Relaxed surfaces of Sr4Sb6O19 (I41/amd)

Miller indices refer to the conventional cell with roughly a = 7.4 Å, c = 31.4 Å. A slab's termination, or an adsorbate's site, needn't be the most stable one. Unless it was free, the lattice is the bulk crystal's, which may come from another functional.

A (316) slab (190 O, 60 Sb and 40 Sr atoms), relaxed in r2SCAN with the first 128 atoms held:
290
Lattice="19.4155 0 0 -8.146 20.4941 0 0 0 28.1788" pbc="T T F"
O 5.504 15.761 11.913
O 9.729 17.441 11.939
O 16.162 1.122 11.956
O 10.939 2.053 12.009
O 15.116 3.799 11.968
O 9.272 6.245 11.956
O 13.457 7.948 11.961
O 8.226 8.922 11.968
O 12.348 10.619 11.983
O 6.566 13.071 11.961
O 10.788 14.753 11.985
O 3.897 19.877 11.985
Sb 9.003 1.722 12.195
Sr -2.021 5.113 12.212
Sb 7.688 5.142 12.201
Sb 6.265 8.556 12.158
Sr 15.958 8.579 12.173
Sb 4.93 11.969 12.195
Sr -6.097 15.359 12.217
Sb 3.595 15.381 12.231
Sb 2.173 18.796 12.188
Sr 11.882 18.824 12.178
O 7.068 1.391 12.38
O 1.845 2.322 12.433
O 5.963 4.061 12.404
O -0.927 9.184 12.404
O 3.295 10.867 12.428
O -2.487 13.318 12.406
O 1.635 15.016 12.421
O -3.596 15.99 12.428
O 0.589 17.693 12.433
O -5.255 20.139 12.421
O 0.132 6.496 12.45
O 4.357 8.177 12.476
O 13.452 1.561 12.807
O 6.562 6.684 12.807
O 10.733 8.447 12.797
O 3.819 13.496 12.762
O 8.045 15.176 12.788
O 1.177 20.374 12.823
Sr 4.136 5.731 13.235
Sr 13.84 5.73 13.241
Sb 0.089 15.993 13.238
Sb 5.546 2.261 13.282
Sb 15.273 2.269 13.252
O 15.97 6.565 13.26
Sb 2.817 9.127 13.26
Sb 12.525 9.127 13.26
O 9.08 11.689 13.26
Sr 1.499 12.523 13.284
Sr 11.21 12.524 13.279
Sb 9.777 15.986 13.268
O 17.006 3.078 13.731
O 14.318 9.807 13.723
O -0.927 11.57 13.713
O 11.598 16.693 13.713
O -3.689 18.374 13.697
O 1.815 4.758 13.758
O 1.278 10.078 14.044
O 5.046 0.562 14.087
O 9.231 2.264 14.092
O 4 3.239 14.099
O 8.122 4.936 14.114
O 2.34 7.388 14.092
O 6.562 9.07 14.116
O 5.503 11.758 14.07
O -0.329 14.194 14.116
O 3.79 15.932 14.087
O -1.433 16.863 14.14
O 2.744 18.609 14.099
Sb 2.039 2.873 14.289
Sr 11.732 2.895 14.303
Sb 0.704 6.285 14.325
Sr 9.092 9.676 14.347
Sb -2.053 13.112 14.318
Sr 7.656 13.141 14.308
Sb -3.369 16.532 14.325
Sr 5.022 19.924 14.342
Sb -4.684 19.953 14.332
Sb -0.631 9.698 14.362
O 14.263 3.501 14.535
O 12.702 7.635 14.537
O -5.304 16.202 14.511
O -6.409 18.871 14.535
O 15.321 0.813 14.581
O 0.131 2.493 14.607
O -0.932 5.183 14.559
O -2.591 9.332 14.552
O 11.594 10.307 14.559
O -3.637 12.009 14.564
O 9.934 14.456 14.552
O 8.888 17.133 14.564
O 2.336 1.001 14.938
O 6.507 2.764 14.928
O -0.407 7.813 14.893
O 3.819 9.493 14.919
O 1.08 16.372 14.938
O -3.049 14.691 14.954
Sr 9.614 0.047 15.371
Sr 19.325 0.048 15.366
O 11.744 0.882 15.391
Sb 8.299 3.444 15.391
Sb 18.007 3.444 15.391
O 4.854 6.005 15.391
Sr 6.984 6.841 15.41
Sr 16.688 6.839 15.415
Sb 5.551 10.302 15.399
Sb 15.279 10.31 15.369
Sb 2.901 17.079 15.383
Sb 12.589 17.072 15.412
O 14.262 5.887 15.843
O 7.372 11.01 15.843
O 11.501 12.691 15.827
O 10.091 4.124 15.853
O 4.633 17.889 15.862
O 8.859 19.569 15.888
O 17.53 1.704 16.223
O 2.336 3.387 16.247
O 16.467 4.394 16.174
O 1.277 6.075 16.201
O 14.861 8.51 16.247
O -0.436 10.249 16.217
O -1.482 12.926 16.23
O 12.089 15.372 16.217
O -3.141 17.075 16.223
O 11.043 18.049 16.23
O -4.25 19.747 16.244
O 13.756 11.18 16.27
O 6.402 6.483 7.585
O 9.434 1.416 7.727
O 4.27 15.109 7.722
O 2.531 19.274 7.712
O -7.307 19.68 7.701
Sr 4.683 20.146 7.842
Sr 6.487 16.334 7.917
O 8.507 17.803 8.204
O 14.717 4.796 8.505
O 2.527 12.879 8.564
O -0.313 19.731 8.624
O 5.104 18.01 8.702
Sr 2.915 17.181 8.805
Sr 12.473 17.195 8.814
Sb 1.465 20.388 8.893
O 6.393 2.65 8.96
Sr 8.585 3.264 8.969
O 17.632 0.745 9.133
Sb -5.314 13.545 9.136
Sb 4.105 13.784 9.077
Sb 11.196 20.39 9.123
Sb 7.053 6.948 9.206
O 13.183 11.795 9.23
O 12.786 9.155 9.34
O 15.562 2.361 9.421
O 8.797 7.663 9.4
O 10.231 16.042 9.403
O 11.443 0.649 9.497
O 6.051 14.335 9.476
O 12.343 14.56 9.494
O 2.716 2.495 9.723
O 15.029 7.637 9.782
O 0.064 9.422 9.823
O -1.802 13.556 9.84
O -3.477 15.981 9.823
Sr 6.274 0.574 9.935
Sr 4.747 3.8 9.867
Sr 2.196 10.734 9.944
O 10.757 18.671 9.906
Sr 0.638 14.207 10.022
Sb 9.055 17.645 9.988
O -4.353 20.356 10.02
Sb 14.376 3.906 10.064
Sb 13.242 7.328 10.121
Sb 11.918 10.649 10.103
Sb 10.497 14.292 10.144
O 13.987 0.18 10.167
Sb 15.913 0.641 10.172
O 12.827 2.823 10.225
O 11.311 7.039 10.23
O 8.805 1.179 10.336
O 7.072 5.344 10.266
O 5.964 8.098 10.258
O 10.178 9.786 10.31
O 4.45 12.203 10.288
O 8.611 13.843 10.252
O 3.21 14.983 10.321
O 7.461 16.514 10.334
O 1.786 18.948 10.287
O 10.779 12.353 10.442
O -1.575 7.112 10.637
O 8.023 19.246 10.613
O 0.864 0.416 10.677
O 13.373 5.474 10.834
O -4.713 13.703 10.932
Sr 8.322 11.347 11.008
Sr -1.315 11.43 11.027
O -6.207 17.334 10.961
Sr 5.642 18.218 10.978
Sb 12.389 1.145 11.103
Sb 2.819 1.18 11.096
Sb 9.808 7.913 11.105
Sb -0.015 8.049 11.15
O 0.817 12.211 11.095
Sb -2.687 14.757 11.059
Sb 7 14.791 11.131
Sr -3.954 18.138 11.118
O 4.599 1.961 11.588
O 8.703 3.597 11.559
O 1.868 8.64 11.587
O 6.062 10.448 11.641
O -0.899 15.545 11.564
O 3.36 17.273 11.603
Sb 13.227 7.464 16.372
Sb 11.921 10.76 16.383
Sb 10.505 14.32 16.362
Sb 15.92 0.595 16.537
Sr -0.673 17.522 16.512
Sb 9.099 17.72 16.518
O 12.533 3.637 16.63
Sb 14.578 3.999 16.555
Sr 4.886 4.138 16.627
Sr 3.495 7.398 16.641
O 8.413 1.96 16.66
O 7.485 4.672 16.697
O 5.921 8.79 16.676
O 3.07 15.591 16.678
O 6.131 19.936 16.736
O 10.031 10.581 16.788
O 1.967 18.324 16.754
O 4.798 11.351 16.87
Sr 0.795 13.983 16.873
O 7.175 17.245 16.93
O 14.698 2.09 16.966
O -0.395 3.87 17.046
O -3.135 10.538 17.047
O 11.833 6.383 17.132
O 12.184 8.987 17.113
O 8.974 13.145 17.074
O 9.363 15.659 17.104
O -5.873 17.482 17.054
O 8.3 7.321 17.335
Sb 11.081 4.598 17.443
Sb -1.46 11.434 17.45
Sb 1.413 4.564 17.468
Sb 8.335 11.307 17.506
Sb 5.565 18.232 17.468
Sr 2.678 1 17.595
Sr -2.899 14.78 17.605
Sb -4.062 18.275 17.618
O 0.478 0.3 17.658
Sr 12.472 1.199 17.655
O -0.636 15.555 17.807
O -2.195 19.223 17.879
O 9.973 0.342 18.017
O 3.045 5.317 18.028
O 6.029 6.38 18.082
O 0.205 11.903 18.23
O 14.476 4.63 18.311
Sr 7.139 15.012 18.265
O 16.452 0.487 18.354
O 10.678 2.879 18.439
Sb 7.943 5.602 18.442
Sb 6.892 8.231 18.435
O 9.458 18.011 18.358
O 4.199 19.277 18.392
Sb 8.893 2.005 18.513
O 6.975 12.254 18.533
Sb 3.565 15.447 18.546
Sr 18.441 1.91 18.59
O 9.901 5.498 18.616
O 8.212 9.768 18.58
O 5.253 16.651 18.551
Sr 11.889 18.635 18.557
O 4.915 14.112 18.674
Sb 2.221 18.925 18.735
Sb 5.123 11.417 18.803
O -2.345 12.503 18.779
O -3.559 16.864 18.806
O 0.222 18.418 18.82
O -5.078 19.408 18.798
O 1.442 2.907 18.88
O 2.043 14.431 19.032
O 7.917 3.655 19.12
O 5.609 9.489 19.245
O 7.537 0.914 19.325
O 2.582 17.009 19.255
O 0.751 4.127 19.357
Sb -1.26 19.528 19.547
O 7.741 7.027 19.84
Sr 0.377 15.982 19.794
O 2.159 19.552 20.485

A (118) slab (152 O, 48 Sb and 32 Sr atoms), relaxed in r2SCAN with the first 82 atoms held:
232
Lattice="10.4595 0 0 5.2298 26.0349 0 0 0 27.9042" pbc="T T F"
O 11.767 18.778 11.74
O 11.194 9.113 11.8
O 7.11 9.044 11.851
O 6.537 25.416 11.915
O 9.195 0.198 12.054
Sb 10.46 10.916 12.111
Sb 7.845 23.934 12.111
O 11.724 21.635 12.167
O 9.152 22.451 12.306
O 9.725 12.72 12.421
O 3.349 12.789 12.37
O 9.152 3.055 12.481
Sr 2.618 1.51 12.587
Sb 7.827 1.503 12.613
O 1.307 3.804 12.558
Sr 5.233 14.523 12.591
Sb 10.441 14.549 12.591
O 9.109 25.311 12.737
O 6.537 0.063 12.835
O 11.767 6.652 12.943
O 3.922 16.375 12.889
O 7.093 16.375 12.889
O 11.211 16.375 12.889
O 9.109 7.438 13.041
O 6.537 2.911 13.22
Sb 2.597 5.212 13.165
Sr 7.848 5.204 13.191
Sr 5.233 18.226 13.187
Sb 10.441 18.2 13.187
O 3.922 3.659 13.297
O 9.725 20.029 13.357
O 13.809 19.96 13.408
O 9.152 10.298 13.472
O 11.724 11.114 13.611
O 3.965 6.517 13.724
Sb 7.845 8.815 13.667
Sb 10.46 21.833 13.667
O 6.537 7.333 13.862
O 7.11 23.705 13.927
O 11.767 13.971 14.038
O 11.194 23.637 13.978
Sr 7.842 12.427 14.144
O 9.152 14.72 14.115
Sr 5.227 25.439 14.148
Sb 10.478 25.466 14.148
Sb 2.633 12.419 14.169
O 6.58 10.193 14.293
O 1.307 1.256 14.446
O 4.478 1.256 14.446
O 8.596 1.256 14.446
O 3.922 10.979 14.391
O 9.152 17.568 14.5
O 11.81 18.354 14.598
Sb 5.248 3.081 14.744
Sr 10.456 3.108 14.744
Sb 7.863 16.128 14.722
Sr 13.071 16.12 14.747
O 3.922 13.827 14.776
O 5.964 4.91 14.914
O 6.537 14.576 14.853
O 1.881 4.842 14.965
O 11.767 21.214 15.029
Sb 5.23 6.714 15.224
Sb 13.074 19.732 15.224
O 9.195 22.031 15.167
O 6.494 17.433 15.28
O 3.922 18.249 15.419
O 4.496 8.518 15.534
O 8.579 8.587 15.483
O 9.152 24.888 15.594
Sb 5.212 10.347 15.704
Sr 10.463 10.321 15.704
Sb 7.827 23.335 15.726
Sr 13.078 23.343 15.701
O 11.767 25.636 15.671
O 14.339 21.109 15.85
O 6.537 21.895 15.948
O 5.982 12.172 16.002
O 9.152 12.172 16.002
O 12.323 12.172 16.002
O 6.537 2.45 16.057
O 3.88 3.236 16.155
O 7.255 25.157 6.79
O 11.787 20.681 7.004
Sr 10.432 0.402 7.122
O 8.467 1.878 7.147
O 2.27 6.771 7.82
O 4.337 9.74 7.894
Sr 7.626 20.913 7.887
O 9.029 23.102 7.924
Sr 10.464 7.487 7.951
O 5.517 12.909 7.979
Sb 4.821 7.525 8.13
O 6.629 18.631 8.117
O 3.922 19.246 8.065
Sb 13.211 20.72 8.143
O 8.965 9.567 8.183
O 10.414 9.841 8.334
Sb 7.672 24.329 8.44
O 14.226 22.262 8.534
O 6.336 22.926 8.599
Sb 5.119 11.262 8.698
O 6.664 3.527 8.785
O 12.36 12.945 8.75
O 4.469 5.514 8.911
Sb 5.328 15.163 8.91
Sb 8.025 2.216 8.952
Sr 10.075 12.29 8.965
O 6.51 25.826 9.128
O 9.204 0.636 9.231
O 6.623 7.95 9.22
O 8.581 16.946 9.276
O 4.478 16.919 9.36
O 9.329 3.581 9.495
Sr 7.746 5.614 9.516
O 6.764 10.791 9.535
Sb 5.292 18.714 9.467
Sr 10.282 18.688 9.492
Sb 2.66 5.953 9.551
Sr 2.161 9.586 9.616
O 1.484 4.38 9.694
O 9.09 20.588 9.664
O 3.782 7.818 9.78
O 12.23 20.501 9.798
O 5.876 20.615 9.788
Sr 10.413 22.519 9.924
Sb 7.911 9.288 10.033
O 11.647 7.182 10.102
O 3.883 11.421 10.149
Sb 5.115 22.44 10.088
O 9.147 7.75 10.184
O 3.994 14.412 10.246
O 14.93 24.225 10.324
O 8.546 24.253 10.269
Sb 2.62 13.001 10.506
O 6.527 15.23 10.482
Sb 15.666 26.006 10.58
O 9.118 10.719 10.671
O 7.179 1.858 10.76
Sr 5.248 3.678 10.804
O 11.68 11.547 10.761
O 0.768 1.825 10.857
O 3.896 18.944 10.943
Sb 10.564 3.655 11.005
Sb 7.877 16.61 11.015
Sr 13.089 16.63 11.032
O 6.526 18.161 10.981
O 11.795 14.383 11.151
O 9.737 5.446 11.336
O 9.143 15.117 11.28
O 3.373 5.504 11.364
O 6.526 5.494 11.374
O 14.309 21.777 11.391
O 6.585 22.564 11.449
Sr 7.83 20.35 11.602
Sb 13.069 20.314 11.636
Sb 10.477 7.28 11.672
Sr 5.186 7.385 11.72
O 9.164 18.034 11.68
Sr 2.644 0.977 16.278
Sb 7.829 1.015 16.254
Sb 5.205 14.011 16.305
Sr 10.48 14.009 16.256
O 6.546 24.762 16.311
O 4.489 15.823 16.44
O 8.659 15.809 16.518
O 14.393 25.526 16.485
Sb 2.592 4.577 16.739
O 3.975 5.998 16.707
O 6.451 6.937 16.705
O 1.17 3.188 16.786
Sb 5.2 17.642 16.796
O 9.174 2.328 16.966
O 12.26 19.405 16.996
O 6.532 9.84 17.149
O 1.351 6.096 17.162
O 3.941 10.464 17.209
O 5.997 19.436 17.173
O 8.944 6.612 17.341
Sb 7.781 8.268 17.326
Sb 5.27 21.262 17.28
Sr 2.75 8.198 17.418
Sr 10.437 21.18 17.384
O 8.661 23.124 17.475
O 14.937 23.103 17.53
O 3.966 13.339 17.62
O 11.846 23.129 17.743
Sr 7.812 11.936 17.834
O 6.608 14.203 17.773
O 9.2 9.556 17.939
O 11.741 10.294 17.91
Sb 2.689 11.889 17.877
Sb 5.336 24.865 17.861
O 0.798 0.7 18.086
O 7.107 0.699 18.101
O 6.462 17.028 18.125
O 3.875 17.862 18.207
Sr 10.408 24.852 18.194
Sb 10.596 2.531 18.342
Sb 7.841 15.657 18.26
Sb 10.388 6.11 18.416
O 11.728 13.276 18.365
O 9.121 14.114 18.597
O 14.442 20.696 18.69
O 2.529 4.225 18.777
Sb 13.113 19.268 18.753
Sr 5.516 6.18 18.867
O 6.37 21.506 18.923
O 9.955 4.351 18.95
O 7.11 8.011 19.098
O 6.64 24.218 19.127
O 2.033 2.913 19.15
O 4.072 7.841 19.202
Sb 7.926 22.683 19.227
Sr 7.441 19.029 19.316
O 8.839 20.978 19.279
O 14.463 25.019 19.341
O 10.942 7.561 19.44
Sb 10.528 9.796 19.417
O 11.898 20.655 19.367
Sr 5.083 9.793 19.485
O 8.594 16.759 19.541
O 3.175 11.383 19.617
O 9.626 11.672 19.641
Sr 13.232 22.687 19.553
Sb 8.148 0.511 19.704
Sb 10.47 13.393 19.811
O 9.386 1.951 19.855
O 9.204 23.747 20.085
O 12.578 18.353 20.29
O 12.122 25.901 20.85
O 10.778 14.052 21.453

A (213) slab (152 O, 48 Sb and 32 Sr atoms), relaxed in r2SCAN with the first 116 atoms held:
232
Lattice="16.3573 0 0 1.6721 16.4532 0 0 0 29.9229" pbc="T T F"
O 3.816 3.545 11.978
O 15.338 9.105 12.023
O 13.027 13.935 12.049
O 10.418 14.557 11.985
O 8.443 0.804 12.116
O 6.493 2.936 12.146
O 3.481 6.296 12.094
O 1.581 8.452 12.103
O 14.955 11.779 12.098
O 9.76 8.982 12.27
O 4.182 8.941 12.543
O 15.704 14.337 12.537
O 9.102 3.407 12.556
Sb 16.27 7.478 12.632
Sb 4.835 2.002 12.664
Sb 10.604 4.729 12.653
Sb 2.425 4.763 12.664
Sr 8.07 7.488 12.651
Sb 5.671 10.229 12.664
Sb 13.849 10.229 12.664
Sr 3.272 12.97 12.678
Sb 11.429 12.98 12.697
Sb 8.916 15.694 12.665
Sb 17.094 15.729 12.675
O 0.568 0.597 12.773
O 11.994 6.12 12.792
O 7.159 11.517 12.785
O 1.581 11.476 13.058
O 3.176 1.069 13.182
O 1.226 3.2 13.213
O 12.743 8.679 13.23
O 9.76 12.005 13.225
O 7.86 14.162 13.234
O 0.923 5.901 13.343
O 14.671 6.522 13.279
O 12.361 11.353 13.305
O 5.853 0.459 13.35
O 14.367 0.202 14.022
O 11.328 3.538 14.047
O 9.405 5.693 14
O 6.52 9.04 13.989
O 4.565 11.172 14.018
O 1.581 14.499 14.013
Sr 15.414 4.25 14.22
Sr 7.235 4.256 14.222
Sb 13.013 6.989 14.239
Sb 8.091 12.499 14.218
Sr 16.248 12.48 14.228
Sb 1.578 1.479 14.261
Sr 9.778 1.498 14.251
Sr 2.434 9.723 14.256
Sr 10.612 9.729 14.258
O 14.699 10.441 14.431
O 5.104 2.806 14.461
O 3.149 4.938 14.489
O 16.622 8.285 14.478
O 11.66 13.776 14.457
O 9.76 15.933 14.466
O 8.746 8.077 15.135
O 3.816 13.519 15.128
O 13.666 2.626 15.173
O 13.283 5.299 15.248
O 11.355 7.456 15.2
O 3.481 16.269 15.244
O 16.266 1.973 15.253
O 8.443 10.778 15.266
O 6.493 12.91 15.296
O 8.088 2.503 15.421
O 2.51 2.461 15.693
O 14.032 7.858 15.687
O 9.102 13.381 15.706
Sr 6.397 1.008 15.801
Sb 14.598 0.998 15.782
Sb 3.998 3.749 15.814
Sb 12.177 3.749 15.814
Sr 1.6 6.491 15.828
Sb 9.756 6.5 15.847
Sb 7.244 9.215 15.815
Sb 15.422 9.249 15.826
Sb 4.835 11.976 15.814
Sb 2.425 14.737 15.814
Sb 10.604 14.703 15.803
O 5.487 5.037 15.935
O 16.925 10.571 15.923
O 11.994 16.094 15.942
O 16.266 4.996 16.208
O 3.176 11.042 16.332
O 12.999 0.043 16.429
O 11.071 2.199 16.381
O 8.088 5.526 16.375
O 6.188 7.683 16.384
O 17.583 13.174 16.363
O 10.689 4.873 16.455
O 5.853 10.433 16.5
O 17.28 15.875 16.494
O 4.848 2.561 17.139
O 2.893 4.693 17.168
O 16.266 8.02 17.163
O 14.367 10.176 17.172
O 11.328 13.512 17.197
O 9.405 15.667 17.15
Sb 11.341 0.51 17.389
Sr 0.761 3.243 17.407
Sr 8.94 3.249 17.408
Sb 6.419 6.02 17.368
Sr 14.576 6.001 17.378
Sb 1.578 11.453 17.411
Sr 9.778 11.472 17.401
Sr 7.235 14.229 17.372
Sr 15.414 14.224 17.37
O 14.949 1.805 17.628
O 13.026 3.961 17.581
O 9.987 7.297 17.607
O 8.088 9.453 17.616
O 5.104 12.78 17.611
O 3.149 14.912 17.64
O 1.59 13.227 7.696
Sr 0.386 0.741 7.946
O 11.728 1.806 7.935
Sr 8.651 0.87 7.956
Sr 13.185 14.322 7.981
Sb 4.84 14.443 8.044
O 12.409 0.516 8.063
O 8.444 15.809 8.143
O 11.559 12.523 8.174
O 4.535 1.292 8.272
O 4.879 12.575 8.612
O 10.428 4.232 8.739
O 10.025 6.973 8.795
O 7.867 9.312 8.831
O 5.228 9.902 8.774
O 16.787 15.592 8.8
O 3.191 15.107 8.943
O 11.418 15.513 8.865
O 14.862 1.865 8.983
Sr 9.684 14.047 9.328
Sb 5.604 0.208 9.422
O 10.889 9.939 9.358
Sb 1.514 13.972 9.4
O 5.854 15.178 9.543
Sb 13.807 0.407 9.63
O 7.071 1.617 9.647
Sr 3.464 3.084 9.557
Sb 9.042 5.635 9.576
Sb 6.406 8.446 9.554
Sb 4.048 11.145 9.613
Sb 12.088 11.361 9.601
O 1.553 1.697 9.653
Sb 11.314 2.826 9.689
O 13.704 12.558 9.654
O 7.919 4.118 9.953
O 7.363 6.748 10.023
O 4.729 7.445 9.972
O 9.69 1.867 10.099
O 2.807 9.602 10.081
O 16.323 12.986 10.119
O 14.393 15.186 10.067
O 2.586 12.311 10.179
O 12.369 1.443 10.575
Sr 11.428 7.993 10.804
Sr 8.912 10.579 10.849
O 8.228 15.565 10.833
O 4.547 1.189 10.902
Sr 16.274 2.736 10.919
O 1.665 4.523 10.884
O 16.2 6.653 10.904
O 13.056 10.099 10.852
O 10.956 12.278 10.897
Sr 17.034 10.69 10.987
Sr 12.201 16.093 11.022
Sr 4.04 16.37 11.022
Sb 8.043 2.482 11.082
Sb 14.696 13.471 11.097
O 11.684 3.919 11.233
Sb 3.275 7.981 11.182
O 14.759 0.501 11.326
O 6.694 9.196 11.345
O 4.865 11.427 11.333
O 1.909 14.758 11.262
O 9.693 5.935 11.384
O 2.261 7.139 18.026
O 9.672 0.964 18.33
O 6.965 1.593 18.289
O 16.281 11.861 18.397
O 13.335 15.297 18.412
O 6.695 4.286 18.48
O 4.873 6.595 18.474
O 1.996 9.818 18.469
O 13.712 12.557 18.461
O 8.085 12.417 18.7
O 12.313 1.486 18.828
Sb 3.303 5.665 18.842
O 7.453 6.832 18.806
Sb 0.9 8.334 18.823
O 2.52 12.403 18.835
Sb 13.914 2.75 18.924
Sb 5.521 2.818 18.898
Sb 8.913 8.178 18.914
Sr 6.198 11.029 18.95
Sb 12.212 13.769 18.922
O 5.42 15.33 18.929
Sb 8.075 0.031 19.047
O 15.199 4.154 19.047
O 10.534 9.614 19.04
Sb 14.666 10.833 18.967
Sb 4.007 13.795 19.067
Sr 17.918 16.355 19.092
O 11.12 12.252 19.508
O 16.172 14.913 19.514
O 8.055 15.405 19.524
O 4.03 4.027 19.598
O 15.746 9.216 19.617
O 10.707 14.824 19.598
O 13.098 9.993 19.799
O 4.714 1.497 20.017
O 5.13 12.79 20.235
O 2.845 14.686 20.318
O 14.455 1.619 20.362
O 2.028 5.95 20.371
O 1.114 7.082 20.394
Sb 6.417 16.003 20.448
Sb 11.384 10.602 20.493
Sr 9.064 13.176 20.633
Sr 17.287 13.165 20.614
Sr 14.548 16.194 20.597
O 8.064 0.81 20.746
O 15.156 11.662 20.725
O 13.036 14.04 20.736
O 9.863 10.853 21.536
Sb 13.91 12.675 21.763
O 12.464 11.502 22.075
O 15.105 13.707 22.7
